Relaxed structures from a DFT study of the reaction H* + H* → H2(g) (recombinative desorption; both atoms leave one Si atom) with both atoms from the first of two neighbouring top atoms that aren't dimerised (SiH-H and SiH-H) on H-covered Si(001)-2×1

They can include metastable forms and reference structures, such as a clean host or a free molecule. Learned potentials proposed many of the starting structures, and made any amorphous part.

A slab (H50Si112), relaxed in r2SCAN+rVV10 with the first 64 atoms held:
162
Lattice="15.3748 0 0 0 15.3748 0 0 0 25" pbc="T T F"
H 1.922 0.789 6
H 5.766 0.789 6
H 9.609 0.789 6
H 13.453 0.789 6
H 1.922 3.055 6
H 5.766 3.055 6
H 9.609 3.055 6
H 13.453 3.055 6
H 1.922 4.633 6
H 5.766 4.633 6
H 9.609 4.633 6
H 13.453 4.633 6
H 1.922 6.899 6
H 5.766 6.899 6
H 9.609 6.899 6
H 13.453 6.899 6
H 1.922 8.476 6
H 5.766 8.476 6
H 9.609 8.476 6
H 13.453 8.476 6
H 1.922 10.742 6
H 5.766 10.742 6
H 9.609 10.742 6
H 13.453 10.742 6
H 1.922 12.32 6
H 5.766 12.32 6
H 9.609 12.32 6
H 13.453 12.32 6
H 1.922 14.586 6
H 5.766 14.586 6
H 9.609 14.586 6
H 13.453 14.586 6
Si 1.922 1.922 6.968
Si 5.766 1.922 6.968
Si 9.609 1.922 6.968
Si 13.453 1.922 6.968
Si 1.922 5.766 6.968
Si 5.766 5.766 6.968
Si 9.609 5.766 6.968
Si 13.453 5.766 6.968
Si 1.922 9.609 6.968
Si 5.766 9.609 6.968
Si 9.609 9.609 6.968
Si 13.453 9.609 6.968
Si 1.922 13.453 6.968
Si 5.766 13.453 6.968
Si 9.609 13.453 6.968
Si 13.453 13.453 6.968
Si 0 1.922 8.327
Si 3.844 1.922 8.327
Si 7.687 1.922 8.327
Si 11.531 1.922 8.327
Si 0 5.766 8.327
Si 3.844 5.766 8.327
Si 7.687 5.766 8.327
Si 11.531 5.766 8.327
Si 0 9.609 8.327
Si 3.844 9.609 8.327
Si 7.687 9.609 8.327
Si 11.531 9.609 8.327
Si 0 13.453 8.327
Si 3.844 13.453 8.327
Si 7.687 13.453 8.327
Si 11.531 13.453 8.327
Si 3.877 0 9.684
Si 7.654 0 9.684
Si 11.565 0 9.684
Si 15.341 0 9.684
Si 3.871 3.84 9.675
Si 7.667 3.848 9.693
Si 11.551 3.848 9.693
Si 15.347 3.84 9.675
Si 3.875 7.687 9.682
Si 7.652 7.687 9.685
Si 11.567 7.687 9.685
Si 15.343 7.687 9.682
Si 3.871 11.535 9.675
Si 7.667 11.527 9.693
Si 11.552 11.527 9.693
Si 15.348 11.535 9.675
Si 1.922 0 10.957
Si 9.609 0 10.957
Si 1.922 3.841 10.955
Si 9.609 3.879 11.006
Si 1.922 7.687 10.957
Si 9.609 7.687 10.957
Si 1.922 11.533 10.955
Si 9.609 11.496 11.006
Si 5.766 0 11.127
Si 13.452 0 11.127
Si 5.758 3.829 11.104
Si 13.461 3.829 11.104
Si 5.762 7.687 11.124
Si 13.457 7.687 11.124
Si 5.758 11.546 11.104
Si 13.461 11.546 11.104
Si 1.922 1.921 12.273
Si 9.609 1.924 12.277
Si 1.922 5.763 12.27
Si 9.609 5.824 12.341
Si 1.922 9.611 12.27
Si 9.609 9.551 12.342
Si 1.922 13.453 12.273
Si 9.609 13.45 12.277
Si 5.765 1.922 12.526
Si 13.453 1.922 12.526
Si 5.75 5.739 12.495
Si 13.468 5.739 12.495
Si 5.751 9.636 12.495
Si 13.468 9.636 12.495
Si 5.765 13.453 12.526
Si 13.453 13.453 12.526
Si 0.11 1.922 13.766
Si 3.734 1.922 13.766
Si 7.797 1.921 13.769
Si 11.421 1.921 13.769
Si 0.107 5.761 13.759
Si 3.736 5.761 13.759
Si 7.745 5.758 13.775
Si 11.473 5.759 13.775
Si 0.108 9.613 13.759
Si 3.736 9.613 13.758
Si 7.745 9.616 13.775
Si 11.473 9.616 13.775
Si 0.11 13.453 13.766
Si 3.734 13.453 13.766
Si 7.797 13.454 13.769
Si 11.421 13.453 13.769
Si 0.718 0 14.985
Si 3.126 0 14.985
Si 8.405 0 14.99
Si 10.813 0 14.99
Si 0.718 3.845 14.984
Si 3.126 3.845 14.984
Si 8.402 3.843 14.991
Si 10.817 3.843 14.991
Si 0.719 7.687 14.97
Si 3.125 7.688 14.97
Si 0.718 11.53 14.984
Si 3.126 11.53 14.984
Si 8.402 11.531 14.991
Si 10.816 11.531 14.992
Si 7.554 7.687 15.103
Si 11.663 7.687 15.103
H 6.174 7.687 15.673
H 13.043 7.687 15.674
H 8.498 7.686 16.251
H 10.719 7.688 16.25
H 0.183 0 16.379
H 3.661 0.001 16.379
H 7.869 0 16.384
H 11.349 0.001 16.384
H 0.181 3.847 16.377
H 3.663 3.847 16.377
H 7.876 3.832 16.389
H 11.343 3.833 16.389
H 0.204 7.687 16.37
H 3.64 7.688 16.37
H 0.181 11.528 16.377
H 3.663 11.529 16.377
H 7.875 11.542 16.389
H 11.342 11.542 16.389
